Relaxed structures from a DFT study of interstitial H at the Si core of the basal 90° Shockley partial in SiC (P63mc)

They can include metastable forms and reference structures, such as a clean host or a free molecule. Learned potentials proposed many of the starting structures, and made any amorphous part.

The defect in the dipole's cell (C448HSi448, charge +1), relaxed in r2SCAN:
897
Lattice="19.5304 -20.1947 -1.4829 17.7455 20.1947 1.5496 0 0 12.3107" pbc="T T T"
C 7.018 -2.979 -0.08
Si 5.34 -2.252 -0.097
C 19.102 -17.971 -0.019
Si 20.902 -17.344 -0.024
C 15.68 -15.434 0.004
C 20.984 -15.45 -0.002
Si 17.459 -14.805 0.006
Si 22.777 -14.825 0.002
C 17.498 -12.911 0.022
C 22.817 -12.918 0.026
Si 15.734 -12.283 0.026
Si 21.045 -12.283 0.026
Si 26.391 -12.315 0.048
C 10.431 -10.424 0.032
C 15.739 -10.402 0.041
C 21.058 -10.386 0.043
Si 13.966 -9.784 0.041
Si 19.278 -9.757 0.044
Si 24.625 -9.745 0.05
C 8.653 -7.954 0.01
C 29.986 -7.841 0.048
Si 10.426 -7.359 0.042
C 31.829 -5.326 0.033
Si 6.942 -4.852 -0.028
Si 28.194 -4.594 0.042
C 33.746 -2.813 0.007
C 28.178 -2.613 0.018
Si 31.978 -2.161 -0.003
C 26.403 -10.396 0.053
C 13.947 -7.905 0.056
C 19.26 -7.859 0.061
C 24.624 -7.824 0.062
Si 15.702 -7.26 0.063
Si 21.032 -7.224 0.063
Si 26.408 -7.177 0.067
C 10.419 -5.511 0.065
C 15.652 -5.376 0.084
C 20.982 -5.328 0.08
C 26.394 -5.247 0.081
Si 12.145 -4.821 0.086
Si 17.399 -4.726 0.085
Si 22.753 -4.683 0.084
C 12.089 -2.936 0.131
C 17.283 -2.833 0.103
C 22.639 -2.784 0.109
Si 15.483 -2.219 0.117
Si 20.791 -2.18 0.098
Si 26.228 -2.087 0.115
C 15.251 -0.334 0.143
C 20.521 -0.299 0.085
Si 18.731 0.328 0.099
Si 23.942 0.39 0.124
Si 10.325 -2.409 0.157
Si 13.423 0.278 0.194
C 25.733 -0.231 0.263
C 9.899 -0.576 0.452
C 8.313 -0.559 1.104
Si 7.896 -2.392 1.445
C 2.936 -0.317 1.422
C 29.484 -0.209 1.418
Si 4.763 0.294 1.372
C 4.939 2.185 1.436
Si 6.778 2.768 1.443
Si 18.245 -17.334 1.522
C 23.657 -15.469 1.537
C 18.327 -15.442 1.539
Si 14.823 -14.794 1.547
Si 20.111 -14.811 1.541
Si 7.773 -7.35 1.542
C 7.786 -5.495 1.525
C 4.444 -2.874 1.453
C 31.024 -2.771 1.541
Si 2.721 -2.212 1.459
Si 34.681 -2.189 1.541
Si 29.235 -2.105 1.526
C 34.881 -0.295 1.513
Si 36.687 0.333 1.517
Si 31.361 0.382 1.485
C 31.561 2.262 1.534
Si 33.349 2.873 1.538
C 6.82 4.677 1.498
Si 10.437 10.428 1.543
C 15.808 12.308 1.536
C 21.106 12.287 1.539
Si 17.591 12.933 1.533
Si 22.878 12.889 1.54
Si 12.254 12.964 1.532
C 17.654 14.825 1.514
C 22.916 14.765 1.516
Si 14.113 15.48 1.511
Si 19.444 15.454 1.508
C 19.563 17.35 1.478
Si 17.821 17.996 1.482
C 14.851 -12.908 1.561
C 20.153 -12.91 1.561
C 25.49 -12.944 1.58
Si 13.089 -12.282 1.563
Si 18.385 -12.282 1.563
Si 23.716 -12.292 1.57
C 13.089 -10.415 1.575
C 18.394 -10.392 1.58
C 23.731 -10.384 1.585
Si 11.316 -9.811 1.573
Si 16.618 -9.766 1.581
Si 27.297 -9.752 1.594
Si 21.95 -9.748 1.585
C 11.307 -7.95 1.582
C 16.596 -7.875 1.598
C 21.942 -7.838 1.599
C 27.307 -7.823 1.599
Si 13.059 -7.301 1.596
Si 18.36 -7.24 1.602
Si 23.723 -7.197 1.603
Si 29.099 -7.196 1.584
C 13.026 -5.427 1.62
C 18.305 -5.35 1.62
C 23.692 -5.285 1.62
C 29.123 -5.276 1.567
Si 9.549 -4.919 1.605
Si 14.758 -4.754 1.627
Si 20.063 -4.708 1.621
Si 30.947 -4.679 1.569
Si 25.48 -4.623 1.641
C 19.941 -2.811 1.638
Si 18.125 -2.197 1.643
C 23.079 -0.26 1.629
Si 21.314 0.352 1.618
C 10.508 2.084 1.649
C 15.928 2.203 1.643
C 21.21 2.247 1.62
C 26.387 2.351 1.643
Si 12.299 2.768 1.646
Si 17.684 2.844 1.629
Si 22.928 2.938 1.602
Si 28.157 2.953 1.569
C 12.235 4.671 1.603
C 17.607 4.731 1.605
C 22.897 4.797 1.595
C 28.163 4.815 1.57
Si 8.626 5.286 1.563
Si 14.017 5.331 1.601
Si 19.368 5.376 1.599
Si 24.651 5.439 1.6
Si 29.936 5.424 1.561
C 8.637 7.218 1.557
C 13.993 7.237 1.579
C 19.337 7.265 1.581
C 24.64 7.303 1.585
C 29.947 7.298 1.573
Si 12.205 7.86 1.571
Si 17.556 7.884 1.578
Si 22.865 7.903 1.58
Si 28.179 7.913 1.575
C 12.212 9.772 1.553
C 17.553 9.773 1.559
C 22.859 9.771 1.565
Si 15.78 10.407 1.554
Si 21.091 10.403 1.558
Si 26.401 10.378 1.571
C 9.563 -3.089 1.668
C 14.656 -2.86 1.656
C 25.421 -2.681 1.702
Si 12.871 -2.262 1.679
Si 23.495 -2.132 1.658
C 17.908 -0.311 1.654
Si 16.094 0.311 1.673
C 12.577 -0.379 1.761
Si 26.281 0.548 1.827
Si 10.704 0.184 1.892
Si 7.495 0.207 2.752
H 25.122 0.177 2.835
C 5.624 -0.359 2.882
Si 6.941 -4.852 3.049
C 7.017 -2.979 2.997
Si 5.34 -2.252 2.98
C 32.232 -0.273 3.015
Si 2.078 0.322 2.97
Si 34.039 0.344 3.045
C 7.685 2.105 2.972
C 2.242 2.214 2.992
Si 4.057 2.828 2.984
Si 5.931 5.333 3.038
Si 22.078 15.424 3.046
Si 16.79 15.465 3.049
C 16.905 17.363 3.026
C 19.105 -17.97 3.058
Si 20.904 -17.344 3.053
C 15.689 -15.429 3.081
C 20.985 -15.449 3.076
Si 17.464 -14.802 3.081
Si 22.778 -14.824 3.08
C 17.501 -12.908 3.099
C 22.817 -12.917 3.104
Si 15.737 -12.28 3.101
Si 21.045 -12.282 3.103
Si 26.391 -12.315 3.126
C 10.431 -10.422 3.108
C 15.739 -10.4 3.116
C 21.059 -10.383 3.12
C 26.404 -10.396 3.131
Si 13.966 -9.783 3.117
Si 19.279 -9.756 3.121
Si 24.626 -9.744 3.127
C 8.653 -7.953 3.088
C 13.947 -7.904 3.133
C 19.262 -7.857 3.138
C 24.629 -7.823 3.138
C 29.985 -7.839 3.132
Si 10.426 -7.359 3.12
Si 15.702 -7.26 3.14
Si 21.034 -7.222 3.14
Si 26.416 -7.183 3.142
C 10.419 -5.51 3.142
C 31.832 -5.33 3.112
Si 28.254 -4.653 3.124
C 28.326 -2.755 3.105
C 33.754 -2.818 3.085
Si 31.99 -2.165 3.078
Si 28.847 0.401 3.056
Si 23.713 0.543 3.137
C 34.202 2.234 3.07
C 28.965 2.293 3.103
Si 9.543 2.691 3.141
Si 30.741 2.902 3.087
C 9.527 4.625 3.12
C 14.932 4.71 3.146
C 20.264 4.75 3.145
C 25.533 4.825 3.143
C 30.793 4.782 3.098
Si 11.319 5.294 3.133
Si 16.703 5.357 3.141
Si 22.013 5.405 3.142
Si 27.296 5.453 3.11
C 11.312 7.217 3.111
C 16.671 7.254 3.12
C 21.991 7.281 3.123
C 27.293 7.313 3.111
Si 9.533 7.861 3.096
Si 14.884 7.872 3.115
Si 20.214 7.894 3.119
Si 25.52 7.914 3.119
C 9.542 9.784 3.084
C 14.886 9.77 3.096
C 20.209 9.774 3.1
C 25.514 9.772 3.111
Si 13.11 10.41 3.089
Si 18.44 10.408 3.095
Si 23.741 10.389 3.102
C 13.136 12.321 3.073
C 18.463 12.302 3.075
C 23.745 12.26 3.084
Si 14.929 12.941 3.071
Si 20.24 12.922 3.073
C 14.988 14.838 3.053
C 20.297 14.809 3.051
C 15.652 -5.376 3.161
C 20.985 -5.326 3.156
C 26.423 -5.259 3.152
Si 12.145 -4.821 3.163
Si 17.399 -4.726 3.162
Si 22.754 -4.678 3.16
C 12.088 -2.936 3.209
C 17.282 -2.832 3.182
C 22.635 -2.779 3.181
Si 10.325 -2.409 3.235
Si 15.482 -2.219 3.196
Si 20.794 -2.177 3.179
Si 26.537 -2.104 3.195
C 15.251 -0.334 3.223
C 20.552 -0.289 3.193
Si 18.744 0.331 3.195
C 13.24 2.169 3.197
C 18.588 2.222 3.173
C 23.784 2.366 3.163
Si 15.011 2.819 3.179
Si 20.33 2.869 3.164
Si 25.542 2.974 3.197
C 27.08 -0.235 3.284
Si 13.423 0.278 3.273
C 9.899 -0.575 3.53
C 8.312 -0.559 4.181
Si 4.763 0.294 4.45
C 4.444 -2.874 4.531
Si 7.895 -2.392 4.523
Si 2.721 -2.212 4.537
C 2.935 -0.316 4.5
C 29.729 -0.244 4.533
C 4.939 2.185 4.514
Si 6.778 2.768 4.52
C 18.011 19.892 4.536
Si 18.251 -17.332 4.602
C 23.658 -15.469 4.615
C 18.33 -15.44 4.617
Si 14.839 -14.774 4.623
Si 20.113 -14.809 4.618
C 14.86 -12.894 4.639
C 20.154 -12.909 4.638
Si 13.094 -12.276 4.641
Si 18.386 -12.281 4.641
Si 23.716 -12.292 4.648
Si 7.772 -7.349 4.62
C 7.786 -5.495 4.603
C 31.058 -2.792 4.641
Si 34.686 -2.19 4.621
Si 29.292 -2.105 4.632
C 34.886 -0.294 4.589
Si 36.69 0.333 4.594
Si 31.471 0.368 4.58
C 31.593 2.262 4.615
Si 33.366 2.878 4.614
Si 28.164 3.009 4.644
C 6.82 4.677 4.575
C 28.174 4.855 4.64
Si 8.626 5.286 4.641
Si 29.946 5.442 4.639
C 8.638 7.218 4.635
Si 12.205 7.86 4.649
C 12.212 9.772 4.631
C 17.553 9.773 4.637
C 22.859 9.772 4.644
Si 10.437 10.428 4.624
Si 15.779 10.407 4.632
Si 21.091 10.403 4.637
Si 26.401 10.38 4.649
C 15.807 12.308 4.613
C 21.105 12.287 4.616
Si 17.591 12.933 4.61
Si 22.877 12.89 4.617
Si 12.254 12.961 4.61
C 17.654 14.825 4.591
C 22.915 14.765 4.594
Si 14.116 15.478 4.591
Si 19.444 15.454 4.585
C 19.563 17.35 4.555
Si 17.821 17.996 4.559
C 25.49 -12.944 4.657
C 13.091 -10.41 4.653
C 18.394 -10.391 4.657
C 23.732 -10.383 4.662
Si 11.316 -9.81 4.65
Si 16.618 -9.765 4.659
Si 27.298 -9.751 4.674
Si 21.951 -9.747 4.662
C 11.307 -7.949 4.659
C 16.596 -7.875 4.676
C 21.944 -7.837 4.676
C 27.309 -7.822 4.679
Si 13.059 -7.301 4.674
Si 18.36 -7.24 4.679
Si 23.725 -7.195 4.679
Si 29.101 -7.196 4.679
C 13.025 -5.427 4.698
C 18.306 -5.351 4.697
C 23.698 -5.282 4.689
C 29.13 -5.277 4.677
Si 9.549 -4.919 4.682
Si 14.758 -4.754 4.704
Si 20.064 -4.708 4.698
Si 30.96 -4.689 4.658
Si 25.488 -4.618 4.682
C 9.563 -3.089 4.745
C 14.655 -2.861 4.733
C 19.943 -2.813 4.714
C 25.441 -2.673 4.681
Si 18.127 -2.199 4.721
Si 23.541 -2.134 4.689
C 17.912 -0.313 4.736
C 23.255 -0.247 4.723
Si 21.391 0.36 4.733
C 10.508 2.084 4.727
C 15.93 2.203 4.722
C 21.228 2.246 4.711
C 26.417 2.368 4.723
Si 12.299 2.768 4.723
Si 17.687 2.844 4.71
Si 22.945 2.931 4.73
C 12.235 4.671 4.681
C 17.608 4.731 4.684
C 22.904 4.794 4.692
Si 14.017 5.331 4.679
Si 19.368 5.376 4.681
Si 24.655 5.441 4.683
C 13.993 7.238 4.656
C 19.337 7.265 4.661
C 24.641 7.305 4.661
C 29.952 7.31 4.65
Si 17.556 7.884 4.656
Si 22.866 7.904 4.66
Si 28.18 7.916 4.651
Si 12.87 -2.262 4.757
C 12.576 -0.379 4.838
Si 16.096 0.31 4.753
Si 10.703 0.184 4.97
Si 26.798 0.562 4.997
Si 7.494 0.207 5.829
C 5.623 -0.359 5.96
Si 2.078 0.323 6.048
Si 28.915 0.562 5.994
C 7.685 2.105 6.049
C 19.107 -17.969 6.139
Si 20.905 -17.343 6.133
Si 6.941 -4.852 6.127
C 7.017 -2.979 6.075
Si 5.339 -2.252 6.058
C 32.285 -0.275 6.119
Si 34.065 0.345 6.138
C 2.242 2.215 6.07
Si 4.057 2.828 6.062
Si 5.931 5.333 6.116
Si 14.929 12.94 6.15
C 14.989 14.836 6.133
C 20.297 14.809 6.129
Si 22.078 15.424 6.124
Si 16.791 15.464 6.127
C 16.909 17.362 6.104
C 15.692 -15.425 6.159
C 20.985 -15.448 6.154
Si 17.467 -14.8 6.16
Si 22.778 -14.824 6.158
C 17.502 -12.907 6.177
C 22.818 -12.917 6.182
Si 15.74 -12.276 6.18
Si 21.045 -12.282 6.181
Si 26.391 -12.315 6.204
C 10.431 -10.419 6.187
C 15.74 -10.397 6.195
C 21.059 -10.384 6.196
C 26.404 -10.395 6.209
Si 13.967 -9.782 6.196
Si 19.279 -9.756 6.199
Si 24.626 -9.743 6.204
C 8.653 -7.952 6.165
C 13.947 -7.903 6.211
C 19.262 -7.857 6.215
C 24.627 -7.822 6.216
C 29.988 -7.841 6.218
Si 10.426 -7.359 6.198
Si 15.702 -7.26 6.218
Si 21.035 -7.222 6.217
Si 26.411 -7.174 6.216
C 10.418 -5.51 6.22
C 15.652 -5.376 6.238
C 20.988 -5.325 6.231
C 31.836 -5.332 6.2
C 26.401 -5.241 6.225
Si 12.145 -4.821 6.241
Si 17.399 -4.727 6.24
Si 22.761 -4.677 6.23
Si 28.206 -4.591 6.2
C 22.661 -2.773 6.235
C 33.766 -2.822 6.17
C 28.206 -2.612 6.175
Si 20.812 -2.183 6.247
Si 32.008 -2.163 6.166
C 34.213 2.237 6.151
C 23.856 2.278 6.246
C 29.035 2.414 6.164
Si 9.542 2.691 6.218
Si 30.787 2.953 6.159
C 9.527 4.625 6.197
C 14.931 4.71 6.223
C 20.267 4.747 6.224
C 25.542 4.832 6.218
C 30.82 4.821 6.172
Si 11.318 5.294 6.211
Si 16.702 5.357 6.219
Si 22.017 5.404 6.227
Si 27.299 5.465 6.186
C 11.312 7.217 6.189
C 16.67 7.254 6.197
C 21.991 7.281 6.204
C 27.294 7.323 6.189
Si 9.532 7.862 6.175
Si 14.884 7.872 6.193
Si 20.215 7.894 6.197
Si 25.521 7.916 6.197
C 9.542 9.784 6.164
C 14.886 9.77 6.174
C 20.209 9.774 6.178
C 25.514 9.774 6.189
Si 13.11 10.41 6.168
Si 18.44 10.408 6.173
Si 23.741 10.391 6.18
C 13.136 12.322 6.154
C 18.463 12.302 6.153
C 23.745 12.261 6.161
Si 20.24 12.922 6.151
C 12.088 -2.937 6.286
C 17.282 -2.834 6.258
Si 10.324 -2.409 6.313
Si 15.483 -2.22 6.273
Si 26.263 -2.074 6.273
C 15.25 -0.335 6.3
C 20.585 -0.298 6.266
Si 13.422 0.277 6.35
Si 18.762 0.329 6.267
Si 24.071 0.394 6.294
C 13.24 2.169 6.274
C 18.595 2.22 6.251
Si 15.011 2.819 6.256
Si 20.338 2.864 6.25
Si 25.563 2.974 6.258
C 25.866 -0.224 6.394
C 9.898 -0.576 6.608
C 8.312 -0.559 7.259
C 29.662 -0.2 7.542
Si 4.762 0.294 7.528
C 4.444 -2.874 7.609
Si 7.895 -2.392 7.601
Si 2.721 -2.212 7.615
C 2.934 -0.316 7.579
Si 31.446 0.381 7.633
C 4.939 2.185 7.592
Si 6.778 2.768 7.598
C 19.564 17.35 7.633
Si 17.822 17.996 7.638
C 18.012 19.892 7.616
Si 18.248 -17.332 7.681
C 23.657 -15.469 7.693
C 18.329 -15.44 7.696
Si 14.834 -14.779 7.7
Si 20.112 -14.81 7.697
C 14.858 -12.897 7.716
C 20.154 -12.91 7.716
C 25.49 -12.943 7.735
Si 13.093 -12.275 7.719
Si 18.386 -12.281 7.719
Si 23.715 -12.292 7.726
C 13.091 -10.41 7.732
C 18.394 -10.392 7.735
C 23.731 -10.384 7.739
Si 11.316 -9.81 7.729
Si 16.618 -9.765 7.738
Si 21.948 -9.75 7.74
Si 27.297 -9.748 7.75
C 11.307 -7.949 7.737
Si 7.773 -7.349 7.698
Si 29.093 -7.179 7.75
C 7.786 -5.495 7.681
C 29.11 -5.243 7.742
Si 30.944 -4.67 7.731
C 31.022 -2.768 7.707
Si 34.69 -2.189 7.702
Si 29.237 -2.059 7.684
C 34.898 -0.294 7.68
Si 36.696 0.334 7.679
C 31.597 2.272 7.689
Si 33.37 2.882 7.693
Si 28.171 3.025 7.709
C 6.82 4.677 7.653
C 28.177 4.869 7.717
Si 8.626 5.286 7.718
Si 29.951 5.451 7.714
C 8.637 7.218 7.713
C 13.992 7.238 7.734
C 19.336 7.264 7.738
C 24.641 7.304 7.738
C 29.955 7.317 7.728
Si 12.205 7.86 7.726
Si 17.556 7.884 7.733
Si 22.868 7.904 7.738
Si 28.181 7.92 7.73
C 12.213 9.772 7.71
C 17.553 9.773 7.715
C 22.859 9.772 7.722
Si 10.437 10.428 7.705
Si 15.78 10.407 7.71
Si 21.091 10.403 7.714
Si 26.401 10.381 7.727
C 15.808 12.308 7.692
C 21.105 12.287 7.694
Si 17.591 12.932 7.689
Si 22.877 12.891 7.695
Si 12.256 12.961 7.694
C 17.654 14.824 7.67
C 22.915 14.766 7.672
Si 14.12 15.476 7.673
Si 19.444 15.454 7.663
C 16.596 -7.875 7.754
C 21.938 -7.843 7.754
C 27.305 -7.815 7.754
Si 13.059 -7.301 7.752
Si 18.36 -7.241 7.757
Si 23.716 -7.203 7.756
C 13.026 -5.428 7.776
C 18.306 -5.352 7.773
C 23.679 -5.299 7.769
Si 9.549 -4.919 7.76
Si 14.758 -4.755 7.782
Si 20.065 -4.71 7.773
Si 25.461 -4.641 7.776
C 9.563 -3.089 7.823
C 14.656 -2.862 7.81
C 19.949 -2.815 7.784
C 25.371 -2.738 7.803
Si 12.87 -2.262 7.834
Si 18.131 -2.201 7.794
Si 23.507 -2.146 7.793
C 17.917 -0.315 7.804
C 23.235 -0.265 7.82
Si 16.099 0.31 7.826
Si 21.421 0.349 7.807
C 10.507 2.083 7.804
C 15.93 2.202 7.798
C 21.241 2.238 7.785
C 26.43 2.388 7.794
Si 12.298 2.768 7.801
Si 17.688 2.842 7.786
Si 22.975 2.889 7.787
C 12.234 4.671 7.759
C 17.607 4.73 7.761
C 22.914 4.77 7.761
Si 14.016 5.331 7.756
Si 19.368 5.374 7.758
Si 24.658 5.437 7.755
C 12.575 -0.38 7.915
Si 10.703 0.184 8.047
Si 26.636 0.543 8.018
Si 7.494 0.207 8.907
C 5.623 -0.359 9.038
Si 28.838 0.543 9.013
Si 5.34 -2.252 9.136
Si 2.078 0.323 9.129
C 7.685 2.105 9.127
C 2.242 2.215 9.15
Si 4.057 2.828 9.14
C 19.102 -17.97 9.218
Si 20.902 -17.344 9.211
C 15.686 -15.429 9.237
C 20.984 -15.449 9.232
Si 17.462 -14.803 9.238
Si 22.777 -14.825 9.236
C 8.653 -7.954 9.243
Si 6.941 -4.852 9.205
C 7.017 -2.979 9.153
C 33.75 -2.816 9.243
C 28.182 -2.604 9.249
Si 31.985 -2.158 9.236
C 32.249 -0.269 9.187
Si 34.046 0.347 9.212
C 34.208 2.237 9.231
C 29.004 2.39 9.231
Si 30.768 2.939 9.229
C 30.81 4.811 9.248
Si 5.931 5.333 9.194
C 9.54 9.785 9.242
Si 13.11 10.411 9.247
C 13.138 12.321 9.234
C 18.464 12.301 9.231
C 23.745 12.262 9.239
Si 14.93 12.94 9.229
Si 20.24 12.922 9.229
C 14.991 14.836 9.214
C 20.297 14.809 9.207
Si 22.078 15.424 9.202
Si 16.792 15.464 9.207
C 16.912 17.361 9.185
C 17.5 -12.909 9.255
C 22.817 -12.918 9.26
Si 15.737 -12.279 9.258
Si 21.044 -12.284 9.259
Si 26.391 -12.314 9.281
C 10.431 -10.423 9.266
C 15.739 -10.4 9.274
C 21.057 -10.387 9.275
C 26.404 -10.394 9.286
Si 13.966 -9.784 9.275
Si 19.277 -9.758 9.277
Si 24.625 -9.745 9.282
C 13.947 -7.905 9.289
C 19.259 -7.86 9.293
C 24.624 -7.824 9.294
C 29.982 -7.831 9.289
Si 10.426 -7.359 9.276
Si 15.702 -7.261 9.296
Si 21.03 -7.227 9.295
Si 26.408 -7.177 9.297
C 10.419 -5.511 9.298
C 15.653 -5.376 9.316
C 20.979 -5.333 9.31
C 26.395 -5.253 9.308
C 31.827 -5.324 9.272
Si 12.145 -4.821 9.319
Si 17.4 -4.728 9.316
Si 22.748 -4.688 9.312
Si 28.194 -4.583 9.275
C 17.285 -2.835 9.333
C 22.631 -2.79 9.327
Si 15.484 -2.22 9.349
Si 20.798 -2.183 9.327
C 20.566 -0.299 9.332
Si 18.756 0.327 9.338
C 18.594 2.219 9.325
C 23.857 2.269 9.33
Si 9.543 2.691 9.296
Si 15.009 2.819 9.332
Si 20.34 2.861 9.317
Si 25.562 2.975 9.325
C 9.527 4.625 9.275
C 14.93 4.71 9.3
C 20.267 4.745 9.297
C 25.54 4.833 9.295
Si 11.318 5.295 9.288
Si 16.701 5.357 9.295
Si 22.02 5.393 9.294
Si 27.298 5.466 9.263
C 11.311 7.218 9.267
C 16.67 7.254 9.274
C 21.993 7.275 9.277
C 27.294 7.324 9.268
Si 9.531 7.862 9.252
Si 14.884 7.872 9.27
Si 20.217 7.892 9.273
Si 25.52 7.915 9.275
C 14.887 9.77 9.252
C 20.21 9.772 9.256
C 25.514 9.773 9.267
Si 18.441 10.407 9.25
Si 23.741 10.391 9.258
C 12.089 -2.937 9.364
Si 10.325 -2.409 9.39
Si 26.237 -2.076 9.353
C 15.249 -0.335 9.373
Si 13.422 0.277 9.425
Si 24.037 0.38 9.386
C 13.239 2.169 9.351
C 25.83 -0.219 9.512
C 9.899 -0.576 9.685
C 8.312 -0.559 10.337
C 29.608 -0.202 10.6
Si 4.763 0.294 10.606
C 4.445 -2.874 10.687
Si 7.896 -2.392 10.678
Si 2.722 -2.212 10.693
C 2.937 -0.317 10.657
Si 31.404 0.38 10.702
C 4.939 2.185 10.67
Si 6.778 2.768 10.676
C 6.82 4.677 10.731
C 17.655 14.824 10.748
C 22.915 14.765 10.75
Si 14.114 15.48 10.747
Si 19.445 15.454 10.741
C 19.564 17.35 10.712
Si 17.823 17.996 10.718
C 18.012 19.892 10.699
Si 18.241 -17.335 10.758
C 23.657 -15.469 10.77
C 18.325 -15.443 10.774
Si 14.827 -14.785 10.779
Si 20.11 -14.811 10.775
C 14.854 -12.902 10.794
C 20.152 -12.911 10.795
C 25.49 -12.944 10.812
Si 13.089 -12.282 10.798
Si 18.384 -12.283 10.797
Si 23.715 -12.293 10.803
C 13.089 -10.415 10.811
C 18.393 -10.393 10.813
C 23.73 -10.384 10.818
Si 11.316 -9.812 10.807
Si 16.617 -9.767 10.816
Si 21.948 -9.751 10.818
Si 27.296 -9.748 10.829
C 11.307 -7.95 10.815
C 16.595 -7.876 10.832
C 21.936 -7.845 10.832
C 27.304 -7.816 10.834
Si 7.773 -7.35 10.776
Si 13.059 -7.301 10.83
Si 18.359 -7.242 10.835
Si 23.715 -7.206 10.835
Si 29.091 -7.179 10.825
C 7.786 -5.495 10.758
C 23.675 -5.303 10.85
C 29.106 -5.242 10.815
Si 9.549 -4.919 10.838
Si 30.939 -4.669 10.806
C 31.009 -2.767 10.781
Si 34.681 -2.188 10.777
Si 29.22 -2.063 10.755
C 34.875 -0.293 10.759
Si 36.685 0.333 10.757
C 31.579 2.267 10.764
Si 33.357 2.878 10.769
Si 28.159 3.014 10.784
C 12.234 4.671 10.836
C 17.606 4.73 10.836
C 22.91 4.772 10.836
C 28.173 4.859 10.794
Si 8.626 5.286 10.796
Si 14.016 5.331 10.834
Si 19.367 5.375 10.83
Si 24.655 5.436 10.83
Si 29.945 5.444 10.791
C 8.637 7.218 10.79
C 13.992 7.238 10.812
C 19.336 7.265 10.813
C 24.641 7.302 10.817
C 29.953 7.312 10.805
Si 12.204 7.861 10.804
Si 17.555 7.884 10.81
Si 22.867 7.904 10.812
Si 28.18 7.915 10.81
C 12.211 9.774 10.787
C 17.554 9.773 10.792
C 22.86 9.772 10.798
Si 10.435 10.432 10.78
Si 15.78 10.407 10.787
Si 21.091 10.403 10.791
Si 26.401 10.379 10.805
C 15.809 12.308 10.77
C 21.106 12.287 10.772
Si 17.592 12.932 10.767
Si 22.877 12.89 10.773
Si 12.253 12.967 10.768
C 13.026 -5.427 10.853
C 18.304 -5.353 10.853
Si 14.758 -4.754 10.86
Si 20.063 -4.711 10.853
Si 25.456 -4.647 10.856
C 9.563 -3.089 10.901
C 14.657 -2.861 10.888
C 19.943 -2.817 10.867
C 25.356 -2.744 10.887
Si 12.871 -2.262 10.912
Si 18.126 -2.199 10.873
Si 23.487 -2.152 10.873
C 17.902 -0.315 10.875
C 23.178 -0.274 10.892
Si 16.092 0.31 10.9
Si 21.38 0.348 10.872
C 10.508 2.083 10.882
C 15.927 2.203 10.874
C 21.23 2.239 10.859
C 26.414 2.391 10.873
Si 12.299 2.768 10.878
Si 17.684 2.843 10.858
Si 22.962 2.894 10.853
C 12.577 -0.379 10.993
Si 10.704 0.184 11.125
Si 26.59 0.549 11.106
Si 7.495 0.207 11.985
C 5.624 -0.359 12.116
Si 28.787 0.527 12.089
Si 2.078 0.322 12.204
C 7.685 2.105 12.205
C 2.242 2.214 12.226
Si 4.057 2.828 12.217
C 32.199 -0.268 12.269
Si 34.021 0.346 12.292
C 34.195 2.235 12.308
C 28.988 2.369 12.307
Si 30.754 2.93 12.306
C 30.802 4.801 12.326
Si 5.931 5.333 12.271
Si 27.298 5.448 12.346
C 11.311 7.217 12.345
C 27.295 7.31 12.349
Si 9.532 7.862 12.329
Si 14.884 7.872 12.348
Si 20.214 7.894 12.349
C 9.54 9.784 12.317
C 14.886 9.77 12.329
C 20.209 9.774 12.333
C 25.515 9.77 12.344
Si 13.11 10.411 12.323
Si 18.44 10.408 12.328
Si 23.742 10.389 12.335
C 13.137 12.323 12.307
C 18.464 12.302 12.309
C 23.745 12.26 12.317
Si 14.93 12.941 12.305
Si 20.24 12.922 12.306
C 14.989 14.838 12.288
C 20.298 14.809 12.285
Si 22.078 15.424 12.28
Si 16.79 15.465 12.282
C 16.905 17.363 12.26
C 13.24 2.169 12.429
C 18.584 2.221 12.399
C 23.832 2.28 12.406
Si 9.543 2.691 12.374
Si 15.01 2.819 12.41
Si 20.326 2.868 12.387
Si 25.54 2.978 12.393
C 9.527 4.625 12.353
C 14.931 4.71 12.378
C 20.262 4.75 12.372
C 25.534 4.829 12.377
Si 11.318 5.294 12.366
Si 16.702 5.357 12.372
Si 22.012 5.406 12.363
C 16.67 7.254 12.352
C 21.99 7.283 12.351
Si 25.521 7.911 12.353
C 18.011 19.892 13.772
